Relaxed surfaces of Rh4SiAs3 (Pm)

Miller indices refer to the conventional cell with roughly a = 5.6 Å, b = 3.6 Å, c = 6.2 Å, beta = 90.1°. A slab's termination, or an adsorbate's site, needn't be the most stable one. Unless it was free, the lattice is the bulk crystal's, which may come from another functional.

A (001) slab (12 As, 16 Rh and 4 Si atoms), relaxed in RPBE with the first 22 atoms held:
32
Lattice="5.6135 0 0 0 7.2773 0 0 0 25.5876" pbc="T T F"
As 1.758 3.642 5.831
As 1.097 0.004 5.936
Rh 5.563 2.088 6.852
Rh 5.565 5.195 6.852
Rh 2.702 1.55 7.184
Rh 2.703 5.735 7.18
Si 3.858 3.643 7.423
Si 4.524 0.003 7.766
As 1.051 1.819 8.963
As 1.051 5.458 8.963
Rh 2.846 0 9.63
Rh 2.846 3.639 9.63
Rh 0.012 0 10.327
Rh 0.012 3.639 10.327
As 3.901 1.819 11.009
As 3.901 5.458 11.009
As 1.745 0 12.078
As 1.745 3.639 12.078
Rh 5.599 1.819 12.806
Rh 5.599 5.458 12.806
Rh 2.841 1.819 13.441
Rh 2.841 5.458 13.441
Si 4.514 0.022 14.105
Si 4.518 3.616 14.099
As 1.012 5.454 15.213
As 1.706 1.814 15.556
Rh 2.913 3.937 15.903
Rh 2.911 6.969 15.917
Rh 5.589 0.275 16.2
Rh 5.591 3.355 16.2
As 4.423 5.448 17.18
As 3.873 1.816 17.274

A (001) slab with N added as an adsorbate (12 As, 1 N, 16 Rh and 4 Si atoms), relaxed in RPBE with the first 22 atoms held:
33
Lattice="5.6135 0 0 0 7.2773 0 0 0 25.5876" pbc="T T F"
As 3.877 1.816 5.823
As 4.426 5.451 5.912
Rh 5.593 0.276 6.899
Rh 5.593 3.357 6.895
Rh 2.919 3.937 7.19
Rh 2.918 6.974 7.18
As 1.708 1.816 7.536
As 1.018 5.455 7.872
Si 4.524 0 8.999
Si 4.524 3.639 8.999
Rh 2.841 1.819 9.647
Rh 2.841 5.458 9.647
Rh 5.599 1.819 10.282
Rh 5.599 5.458 10.282
As 1.745 0 11.009
As 1.745 3.639 11.009
As 3.901 1.819 12.078
As 3.901 5.458 12.078
Rh 0.012 0 12.76
Rh 0.012 3.639 12.76
Rh 2.846 0 13.458
Rh 2.846 3.639 13.458
As 1.016 1.858 14.123
As 1.018 5.417 14.126
Si 4.46 0 15.341
Si 4.049 3.639 15.485
Rh 2.749 1.644 15.823
Rh 2.749 5.632 15.833
Rh 0.017 2.131 16.334
Rh 0.015 5.149 16.335
N 5.544 0 16.819
As 1.861 3.641 17.275
As 1.764 0.006 17.43

A (001) slab with N added as an adsorbate (12 As, 1 N, 16 Rh and 4 Si atoms), relaxed in RPBE with the first 22 atoms held:
33
Lattice="5.6135 0 0 0 7.2773 0 0 0 25.5876" pbc="T T F"
As 1.758 3.642 5.831
As 1.097 0.004 5.936
Rh 5.563 2.088 6.852
Rh 5.565 5.195 6.852
Rh 2.702 1.55 7.184
Rh 2.703 5.735 7.18
Si 3.858 3.643 7.423
Si 4.524 0.003 7.766
As 1.051 1.819 8.963
As 1.051 5.458 8.963
Rh 2.846 0 9.63
Rh 2.846 3.639 9.63
Rh 0.012 0 10.327
Rh 0.012 3.639 10.327
As 3.901 1.819 11.009
As 3.901 5.458 11.009
As 1.745 0 12.078
As 1.745 3.639 12.078
Rh 5.599 1.819 12.806
Rh 5.599 5.458 12.806
Rh 2.841 1.819 13.441
Rh 2.841 5.458 13.441
Si 4.55 0.043 14.102
Si 4.548 3.598 14.097
As 1.003 5.454 15.143
As 1.77 1.818 15.592
Rh 2.94 3.947 15.878
Rh 2.943 6.97 15.885
Rh 5.6 0.29 16.23
Rh 5.595 3.34 16.227
N 3.179 5.454 17.234
As 3.931 1.815 17.334
As 5 5.453 17.505

A (001) slab with N added as an adsorbate (12 As, 1 N, 16 Rh and 4 Si atoms), relaxed in RPBE with the first 22 atoms held:
33
Lattice="5.6135 0 0 0 7.2773 0 0 0 25.5876" pbc="T T F"
As 3.877 1.816 5.823
As 4.426 5.451 5.912
Rh 5.593 0.276 6.899
Rh 5.593 3.357 6.895
Rh 2.919 3.937 7.19
Rh 2.918 6.974 7.18
As 1.708 1.816 7.536
As 1.018 5.455 7.872
Si 4.524 0 8.999
Si 4.524 3.639 8.999
Rh 2.841 1.819 9.647
Rh 2.841 5.458 9.647
Rh 5.599 1.819 10.282
Rh 5.599 5.458 10.282
As 1.745 0 11.009
As 1.745 3.639 11.009
As 3.901 1.819 12.078
As 3.901 5.458 12.078
Rh 0.012 0 12.76
Rh 0.012 3.639 12.76
Rh 2.846 0 13.458
Rh 2.846 3.639 13.458
As 1.019 1.864 14.133
As 1.025 5.412 14.134
Si 4.561 0.004 15.208
Si 3.86 3.642 15.61
Rh 2.697 1.53 15.905
Rh 2.697 5.754 15.911
Rh 5.561 2.108 16.285
Rh 5.561 5.178 16.283
N 2.377 0.007 17.212
As 1.698 3.643 17.262
As 0.528 0.003 17.488

A (011) slab (9 As, 12 Rh and 3 Si atoms), relaxed in RPBE with the first 14 atoms held:
24
Lattice="5.6135 0 0 0.0025 7.153 0 0 0 22.7157" pbc="T T F"
As 3.873 2.036 5.908
Si 4.573 5.631 6.32
Rh 5.6 0.574 7.009
Rh 2.798 4.152 6.962
Rh 5.522 3.535 7.122
Rh 2.906 7.089 7.192
As 1.775 2.041 7.897
As 1.065 5.637 7.958
Si 4.524 0.216 9.053
As 3.901 3.793 9.053
Rh 2.846 5.906 9.918
Rh 5.599 2.246 9.967
Rh 2.841 1.699 10.29
Rh 0.012 5.305 10.272
As 1.089 0.223 11.078
As 1.686 3.761 11.101
Si 4.58 1.92 12.277
As 3.861 5.52 12.292
Rh 2.764 0.475 13.001
Rh 0.083 3.997 12.996
Rh 2.837 3.39 13.149
Rh 0.019 7.001 13.18
As 1.042 1.937 14.171
As 1.764 5.508 14.211

A (011) slab with N added as an adsorbate (9 As, 1 N, 12 Rh and 3 Si atoms), relaxed in RPBE with the first 14 atoms held:
25
Lattice="5.6135 0 0 0.0025 7.153 0 0 0 22.7157" pbc="T T F"
As 1.047 1.974 6.007
As 1.777 5.546 5.967
Rh 2.86 3.419 7.003
Rh 0.014 7.031 6.97
Rh 2.764 0.507 7.19
Rh 0.102 4.029 7.191
Si 4.579 1.952 7.925
As 3.878 5.551 7.906
As 1.049 0.253 9.071
As 1.745 3.798 9.053
Rh 2.841 1.699 9.926
Rh 0.012 5.305 9.943
Rh 5.599 2.246 10.249
Rh 2.846 5.906 10.298
Si 4.497 0.249 11.086
As 3.956 3.807 11.126
As 1.023 5.69 12.159
As 1.803 2.124 12.294
Rh 2.88 0.011 12.992
Rh 5.598 0.621 13.133
Rh 5.552 3.617 13.111
Rh 2.813 4.232 13.214
Si 4.85 5.7 14.172
As 3.941 2.104 14.309
N 3.161 5.803 14.53

A (011) slab with N added as an adsorbate (9 As, 1 N, 12 Rh and 3 Si atoms), relaxed in RPBE with the first 14 atoms held:
25
Lattice="5.6135 0 0 0.0025 7.153 0 0 0 22.7157" pbc="T T F"
As 1.047 1.974 6.007
As 1.777 5.546 5.967
Rh 2.86 3.419 7.003
Rh 0.014 7.031 6.97
Rh 2.764 0.507 7.19
Rh 0.102 4.029 7.191
Si 4.579 1.952 7.925
As 3.878 5.551 7.906
As 1.049 0.253 9.071
As 1.745 3.798 9.053
Rh 2.841 1.699 9.926
Rh 0.012 5.305 9.943
Rh 5.599 2.246 10.249
Rh 2.846 5.906 10.298
Si 4.496 0.23 11.053
As 3.948 3.814 11.12
As 1.086 5.634 12.243
As 1.817 2.116 12.26
Rh 2.871 0.001 12.916
Rh 5.602 0.63 13.09
Rh 5.591 3.531 13.087
Rh 2.933 4.123 13.32
Si 4.511 5.978 14.017
As 3.886 2.019 14.355
N 4.601 4.445 14.742

A (011) slab (9 As, 12 Rh and 3 Si atoms), relaxed in RPBE with the first 14 atoms held:
24
Lattice="5.6135 0 0 0.0025 7.153 0 0 0 22.7157" pbc="T T F"
As 1.047 1.974 6.007
As 1.777 5.546 5.967
Rh 2.86 3.419 7.003
Rh 0.014 7.031 6.97
Rh 2.764 0.507 7.19
Rh 0.102 4.029 7.191
Si 4.579 1.952 7.925
As 3.878 5.551 7.906
As 1.049 0.253 9.071
As 1.745 3.798 9.053
Rh 2.841 1.699 9.926
Rh 0.012 5.305 9.943
Rh 5.599 2.246 10.249
Rh 2.846 5.906 10.298
Si 4.478 0.25 11.108
As 3.943 3.802 11.099
As 1.058 5.651 12.249
As 1.772 2.054 12.303
Rh 2.895 7.106 13.005
Rh 5.526 3.544 13.075
Rh 5.586 0.586 13.16
Rh 2.807 4.164 13.188
Si 4.564 5.644 13.865
As 3.87 2.054 14.273

A (001) slab (12 As, 16 Rh and 4 Si atoms), relaxed in r2SCAN with the first 22 atoms held:
32
Lattice="5.5548 0 0 0 7.1747 0 0 0 25.4448" pbc="T T F"
As 1.749 3.59 5.839
As 1.088 0.003 5.939
Rh 5.514 2.057 6.843
Rh 5.515 5.122 6.844
Rh 2.677 1.53 7.174
Rh 2.678 5.652 7.17
Si 3.822 3.591 7.404
Si 4.478 0.003 7.745
As 1.043 1.794 8.923
As 1.043 5.381 8.923
Rh 2.817 0 9.588
Rh 2.817 3.587 9.588
Rh 0.012 0 10.275
Rh 0.012 3.587 10.275
As 3.864 1.794 10.949
As 3.864 5.381 10.949
As 1.725 0 11.996
As 1.725 3.587 11.996
Rh 5.541 1.794 12.717
Rh 5.541 5.381 12.717
Rh 2.809 1.794 13.339
Rh 2.809 5.381 13.339
Si 4.476 0.023 14.003
Si 4.48 3.564 13.997
As 1.009 5.378 15.093
As 1.68 1.789 15.424
Rh 2.887 3.876 15.769
Rh 2.885 6.877 15.781
Rh 5.532 0.266 16.073
Rh 5.534 3.314 16.072
As 4.371 5.373 17.035
As 3.828 1.79 17.117

A (001) slab with H added as an adsorbate (12 As, 1 H, 16 Rh and 4 Si atoms), relaxed in r2SCAN with the first 22 atoms held:
33
Lattice="5.5548 0 0 0 7.1747 0 0 0 25.4448" pbc="T T F"
As 3.828 1.79 5.836
As 4.373 5.376 5.912
Rh 5.533 0.267 6.881
Rh 5.534 3.315 6.879
Rh 2.888 3.876 7.177
Rh 2.888 6.881 7.169
As 1.678 1.791 7.527
As 1.012 5.379 7.849
Si 4.48 0 8.954
Si 4.48 3.587 8.954
Rh 2.809 1.794 9.606
Rh 2.809 5.381 9.606
Rh 5.541 1.794 10.228
Rh 5.541 5.381 10.228
As 1.725 0 10.949
As 1.725 3.587 10.949
As 3.864 1.794 11.996
As 3.864 5.381 11.996
Rh 0.012 0 12.67
Rh 0.012 3.587 12.67
Rh 2.817 0 13.357
Rh 2.817 3.587 13.357
As 1.04 1.81 13.995
As 0.992 5.367 14.03
Si 4.493 0.02 15.152
Si 3.878 3.568 15.448
Rh 2.677 1.544 15.753
Rh 2.738 5.618 15.788
Rh 5.524 2.054 16.092
Rh 5.524 5.113 16.204
As 1.118 0.021 17.012
H 3.923 5.62 17.017
As 1.734 3.538 17.112

A (001) slab with H added as an adsorbate (12 As, 1 H, 16 Rh and 4 Si atoms), relaxed in r2SCAN with the first 22 atoms held:
33
Lattice="5.5548 0 0 0 7.1747 0 0 0 25.4448" pbc="T T F"
As 3.828 1.79 5.836
As 4.373 5.376 5.912
Rh 5.533 0.267 6.881
Rh 5.534 3.315 6.879
Rh 2.888 3.876 7.177
Rh 2.888 6.881 7.169
As 1.678 1.791 7.527
As 1.012 5.379 7.849
Si 4.48 0 8.954
Si 4.48 3.587 8.954
Rh 2.809 1.794 9.606
Rh 2.809 5.381 9.606
Rh 5.541 1.794 10.228
Rh 5.541 5.381 10.228
As 1.725 0 10.949
As 1.725 3.587 10.949
As 3.864 1.794 11.996
As 3.864 5.381 11.996
Rh 0.012 0 12.67
Rh 0.012 3.587 12.67
Rh 2.817 0 13.357
Rh 2.817 3.587 13.357
As 1.033 1.799 13.997
As 1.033 5.376 13.999
Si 4.489 0.001 15.171
Si 3.86 3.588 15.484
Rh 2.687 1.518 15.768
Rh 2.69 5.657 15.777
Rh 5.506 2.03 16.099
Rh 5.507 5.146 16.098
As 1.142 0.001 17.017
As 1.75 3.586 16.967
H 2.02 3.578 18.453

A (001) slab with H added as an adsorbate (12 As, 1 H, 16 Rh and 4 Si atoms), relaxed in r2SCAN with the first 22 atoms held:
33
Lattice="5.5548 0 0 0 7.1747 0 0 0 25.4448" pbc="T T F"
As 1.749 3.59 5.839
As 1.088 0.003 5.939
Rh 5.514 2.057 6.843
Rh 5.515 5.122 6.844
Rh 2.677 1.53 7.174
Rh 2.678 5.652 7.17
Si 3.822 3.591 7.404
Si 4.478 0.003 7.745
As 1.043 1.794 8.923
As 1.043 5.381 8.923
Rh 2.817 0 9.588
Rh 2.817 3.587 9.588
Rh 0.012 0 10.275
Rh 0.012 3.587 10.275
As 3.864 1.794 10.949
As 3.864 5.381 10.949
As 1.725 0 11.996
As 1.725 3.587 11.996
Rh 5.541 1.794 12.717
Rh 5.541 5.381 12.717
Rh 2.809 1.794 13.339
Rh 2.809 5.381 13.339
Si 4.453 0.009 13.997
Si 4.454 3.578 13.991
As 0.969 5.38 15.089
As 1.467 1.792 15.239
Rh 2.825 3.848 15.775
Rh 2.822 6.913 15.783
Rh 5.484 0.218 16.095
Rh 5.485 3.369 16.093
As 3.722 1.794 16.965
As 4.216 5.379 17.071
H 3.58 1.796 18.476

A (001) slab with CO added as an adsorbate (12 As, 1 C, 1 O, 16 Rh and 4 Si atoms), relaxed in r2SCAN with the first 22 atoms held:
34
Lattice="5.5548 0 0 0 7.1747 0 0 0 25.4448" pbc="T T F"
As 3.828 1.79 5.836
As 4.373 5.376 5.912
Rh 5.533 0.267 6.881
Rh 5.534 3.315 6.879
Rh 2.888 3.876 7.177
Rh 2.888 6.881 7.169
As 1.678 1.791 7.527
As 1.012 5.379 7.849
Si 4.48 0 8.954
Si 4.48 3.587 8.954
Rh 2.809 1.794 9.606
Rh 2.809 5.381 9.606
Rh 5.541 1.794 10.228
Rh 5.541 5.381 10.228
As 1.725 0 10.949
As 1.725 3.587 10.949
As 3.864 1.794 11.996
As 3.864 5.381 11.996
Rh 0.012 0 12.67
Rh 0.012 3.587 12.67
Rh 2.817 0 13.357
Rh 2.817 3.587 13.357
As 1.045 1.807 13.985
As 0.946 5.372 14.094
Si 4.491 0.014 15.17
Si 3.908 3.622 15.452
Rh 2.729 1.576 15.715
Rh 2.665 5.657 15.767
Rh 0.005 2.056 16.082
Rh 5.474 5.181 16.354
As 1.27 0.114 17.081
As 1.836 3.555 17.1
C 4.806 5.214 18.14
O 4.434 5.238 19.218

A (001) slab with CO added as an adsorbate (12 As, 1 C, 1 O, 16 Rh and 4 Si atoms), relaxed in r2SCAN with the first 22 atoms held:
34
Lattice="5.5548 0 0 0 7.1747 0 0 0 25.4448" pbc="T T F"
As 3.828 1.79 5.836
As 4.373 5.376 5.912
Rh 5.533 0.267 6.881
Rh 5.534 3.315 6.879
Rh 2.888 3.876 7.177
Rh 2.888 6.881 7.169
As 1.678 1.791 7.527
As 1.012 5.379 7.849
Si 4.48 0 8.954
Si 4.48 3.587 8.954
Rh 2.809 1.794 9.606
Rh 2.809 5.381 9.606
Rh 5.541 1.794 10.228
Rh 5.541 5.381 10.228
As 1.725 0 10.949
As 1.725 3.587 10.949
As 3.864 1.794 11.996
As 3.864 5.381 11.996
Rh 0.012 0 12.67
Rh 0.012 3.587 12.67
Rh 2.817 0 13.357
Rh 2.817 3.587 13.357
As 1.032 1.824 13.957
As 1.075 5.374 14.058
Si 4.489 0.153 15.131
Si 3.811 3.779 15.455
Rh 2.652 1.708 15.704
Rh 5.46 2.21 16.011
Rh 2.812 5.905 16.136
Rh 0.03 5.186 16.177
As 0.932 0.214 17.009
As 1.651 3.56 17.133
C 3.502 5.951 17.86
O 3.796 5.995 18.966

A (001) slab (12 As, 16 Rh and 4 Si atoms), relaxed in HSE06+D4 with the first 22 atoms held:
32
Lattice="5.5548 0 0 0 7.1747 0 0 0 25.4448" pbc="T T F"
As 3.828 1.79 5.836
As 4.373 5.376 5.912
Rh 5.533 0.267 6.881
Rh 5.534 3.315 6.879
Rh 2.888 3.876 7.177
Rh 2.888 6.881 7.169
As 1.678 1.791 7.527
As 1.012 5.379 7.849
Si 4.48 0 8.954
Si 4.48 3.587 8.954
Rh 2.809 1.794 9.606
Rh 2.809 5.381 9.606
Rh 5.541 1.794 10.228
Rh 5.541 5.381 10.228
As 1.725 0 10.949
As 1.725 3.587 10.949
As 3.864 1.794 11.996
As 3.864 5.381 11.996
Rh 0.012 0 12.67
Rh 0.012 3.587 12.67
Rh 2.817 0 13.357
Rh 2.817 3.587 13.357
As 1.049 1.801 13.935
As 1.051 5.373 13.941
Si 4.513 0.005 15.11
Si 3.928 3.597 15.401
Rh 2.714 1.571 15.652
Rh 2.719 5.622 15.658
Rh 0.005 2.055 16.004
Rh 0.011 5.128 16.011
As 1.128 0.006 16.849
As 1.83 3.592 16.926

A (001) slab with H added as an adsorbate (12 As, 1 H, 16 Rh and 4 Si atoms), relaxed in HSE06+D4 with the first 22 atoms held:
33
Lattice="5.5548 0 0 0 7.1747 0 0 0 25.4448" pbc="T T F"
As 3.828 1.79 5.836
As 4.373 5.376 5.912
Rh 5.533 0.267 6.881
Rh 5.534 3.315 6.879
Rh 2.888 3.876 7.177
Rh 2.888 6.881 7.169
As 1.678 1.791 7.527
As 1.012 5.379 7.849
Si 4.48 0 8.954
Si 4.48 3.587 8.954
Rh 2.809 1.794 9.606
Rh 2.809 5.381 9.606
Rh 5.541 1.794 10.228
Rh 5.541 5.381 10.228
As 1.725 0 10.949
As 1.725 3.587 10.949
As 3.864 1.794 11.996
As 3.864 5.381 11.996
Rh 0.012 0 12.67
Rh 0.012 3.587 12.67
Rh 2.817 0 13.357
Rh 2.817 3.587 13.357
As 1.05 1.797 13.931
As 1.052 5.38 13.935
Si 4.532 0.003 15.101
Si 3.964 3.591 15.367
Rh 2.745 1.557 15.642
Rh 2.747 5.627 15.655
Rh 0.018 2.041 16.024
Rh 0.019 5.141 16.025
As 1.181 0.006 16.842
As 1.841 3.589 16.833
H 2.056 3.586 18.33

A (001) slab with H added as an adsorbate (12 As, 1 H, 16 Rh and 4 Si atoms), relaxed in HSE06+D4 with the first 22 atoms held:
33
Lattice="5.5548 0 0 0 7.1747 0 0 0 25.4448" pbc="T T F"
As 3.828 1.79 5.836
As 4.373 5.376 5.912
Rh 5.533 0.267 6.881
Rh 5.534 3.315 6.879
Rh 2.888 3.876 7.177
Rh 2.888 6.881 7.169
As 1.678 1.791 7.527
As 1.012 5.379 7.849
Si 4.48 0 8.954
Si 4.48 3.587 8.954
Rh 2.809 1.794 9.606
Rh 2.809 5.381 9.606
Rh 5.541 1.794 10.228
Rh 5.541 5.381 10.228
As 1.725 0 10.949
As 1.725 3.587 10.949
As 3.864 1.794 11.996
As 3.864 5.381 11.996
Rh 0.012 0 12.67
Rh 0.012 3.587 12.67
Rh 2.817 0 13.357
Rh 2.817 3.587 13.357
As 1.065 1.804 13.921
As 1.028 5.374 13.965
Si 4.536 0.034 15.079
Si 4.011 3.583 15.3
Rh 2.737 1.608 15.628
Rh 2.815 5.593 15.666
Rh 0.038 2.065 16.01
Rh 0.058 5.103 16.123
As 1.161 0.022 16.839
H 3.94 5.549 16.909
As 1.828 3.541 16.967

A (001) slab with CO added as an adsorbate (12 As, 1 C, 1 O, 16 Rh and 4 Si atoms), relaxed in HSE06+D4 with the first 22 atoms held:
34
Lattice="5.5548 0 0 0 7.1747 0 0 0 25.4448" pbc="T T F"
As 3.828 1.79 5.836
As 4.373 5.376 5.912
Rh 5.533 0.267 6.881
Rh 5.534 3.315 6.879
Rh 2.888 3.876 7.177
Rh 2.888 6.881 7.169
As 1.678 1.791 7.527
As 1.012 5.379 7.849
Si 4.48 0 8.954
Si 4.48 3.587 8.954
Rh 2.809 1.794 9.606
Rh 2.809 5.381 9.606
Rh 5.541 1.794 10.228
Rh 5.541 5.381 10.228
As 1.725 0 10.949
As 1.725 3.587 10.949
As 3.864 1.794 11.996
As 3.864 5.381 11.996
Rh 0.012 0 12.67
Rh 0.012 3.587 12.67
Rh 2.817 0 13.357
Rh 2.817 3.587 13.357
As 1.093 1.797 13.914
As 0.992 5.377 14.018
Si 4.551 0.027 15.095
Si 4.101 3.636 15.246
Rh 2.813 1.63 15.612
Rh 2.735 5.626 15.664
Rh 0.097 2.072 16.001
Rh 0.005 5.188 16.24
As 1.305 0.109 16.915
As 1.97 3.58 16.9
C 4.886 5.214 18.034
O 4.491 5.244 19.096

A (001) slab (18 As, 24 Rh and 6 Si atoms), relaxed in r2SCAN with the first 24 atoms held:
48
Lattice="5.5548 0 0 0 7.1747 0 0 0 31.5209" pbc="T T F"
Rh 5.541 1.794 11.478
Rh 5.541 5.381 11.478
As 1.725 0 12.199
As 1.725 3.587 12.199
As 3.864 1.794 13.246
As 3.864 5.381 13.246
Rh 0.012 0 13.92
Rh 0.012 3.587 13.92
Rh 2.817 0 14.607
Rh 2.817 3.587 14.607
As 1.043 1.794 15.272
As 1.043 5.381 15.272
Si 4.484 0 16.28
Si 4.484 3.587 16.28
Rh 2.812 1.794 16.932
Rh 2.812 5.381 16.932
Rh 5.544 1.794 17.554
Rh 5.544 5.381 17.554
As 1.729 0 18.275
As 1.729 3.587 18.275
As 3.867 1.794 19.322
As 3.867 5.381 19.322
Rh 0.015 0 19.996
Rh 0.015 3.587 19.996
As 3.855 1.794 7.099
As 4.389 5.381 7.187
Rh 0.011 0.275 8.129
Rh 0.011 3.313 8.128
Rh 2.914 3.887 8.463
Rh 2.915 6.876 8.463
As 1.714 1.794 8.812
As 1.034 5.381 9.116
Si 4.516 0.034 10.199
Si 4.516 3.553 10.2
Rh 2.822 1.793 10.933
Rh 2.817 5.382 10.955
Rh 2.805 0 20.592
Rh 2.78 3.587 20.644
As 0.992 1.812 21.337
As 0.992 5.362 21.337
Si 4.446 0 22.511
Si 3.784 3.587 22.853
Rh 2.642 1.522 23.054
Rh 2.642 5.653 23.055
Rh 5.477 2.055 23.42
Rh 5.477 5.12 23.42
As 1.08 0 24.309
As 1.712 3.587 24.411

A (011) slab (12 As, 16 Rh and 4 Si atoms), relaxed in r2SCAN with the first 12 atoms held:
32
Lattice="5.5548 0 0 0.0036 7.056 0 0 0 25.6844" pbc="T T F"
Rh 2.809 1.683 11.121
Rh 0.012 5.233 11.134
Rh 5.541 2.219 11.437
Rh 2.817 5.825 11.484
Si 4.48 0.21 12.334
As 3.864 3.741 12.336
As 1.725 1.928 13.348
As 1.043 5.486 13.366
Rh 0.012 3.41 14.223
Rh 2.812 6.915 14.21
Rh 5.541 0.395 14.526
Rh 2.817 4.001 14.573
As 1.762 5.458 7.23
As 1.042 1.941 7.264
Rh 0.024 6.935 8.238
Rh 2.811 3.372 8.275
Rh 2.739 0.497 8.427
Rh 0.085 3.977 8.427
Si 4.544 1.919 9.112
As 3.826 5.471 9.122
As 1.089 0.217 10.313
As 1.658 3.709 10.288
As 3.902 1.93 15.385
Si 4.428 5.491 15.401
As 1.043 3.758 16.539
As 1.75 0.212 16.597
Rh 2.867 5.19 17.25
Rh 5.467 1.681 17.312
Rh 2.787 2.296 17.443
Rh 5.528 5.821 17.42
Si 4.517 3.755 18.153
As 3.827 0.214 18.51

A (10-1) slab (9 As, 12 Rh and 3 Si atoms), relaxed in r2SCAN with the first 10 atoms held:
24
Lattice="3.5874 0 0 0 8.2349 0 0 0 25.7647" pbc="T T F"
As 0 0.107 10.398
As 1.794 6.126 11.269
As 1.794 2.785 11.918
Rh 1.794 0.366 12.104
Rh 0 4.479 12.07
Rh 0 2.078 13.676
Rh 1.794 6.298 13.699
Si 0 7.953 13.777
As 0 4.592 14.496
As 1.794 2.376 15.367
As 1.794 1.693 7.24
As 1.794 6.492 7.723
Rh 0 0.001 8.032
Rh 1.794 4.066 8.126
Si 0 3.498 9.576
Rh 0 5.898 9.618
Rh 1.794 1.776 9.657
Rh 0 0.748 16.104
As 1.794 7.257 16.141
Rh 1.794 4.822 16.154
Rh 0 6.578 17.649
Rh 1.794 2.534 17.75
Si 0 4.214 17.834
As 0 0.823 18.552

A (101) slab (9 As, 12 Rh and 3 Si atoms), relaxed in r2SCAN with the first 10 atoms held:
24
Lattice="3.5874 0 0 0 8.2301 0 0 0 25.7622" pbc="T T F"
Si 0 2.015 10.39
As 1.794 4.185 11.271
Rh 1.794 1.79 12.032
As 1.794 7.583 11.986
Rh 0 5.873 12.132
Rh 0 0.004 13.698
Rh 1.794 4.153 13.696
As 0 2.431 13.802
Si 0 5.762 14.491
As 1.794 7.932 15.372
As 1.794 0.473 7.251
As 1.794 3.846 7.756
Rh 0 2.114 8.073
Rh 1.794 6.292 8.085
Rh 0 4.421 9.634
As 0 6.863 9.571
Rh 1.794 0.398 9.666
Rh 0 1.377 16.122
Rh 1.794 5.594 16.104
As 1.794 3.15 16.204
Rh 0 3.64 17.724
Rh 1.794 7.906 17.778
As 0 6.084 18.085
Si 0 1.312 18.426
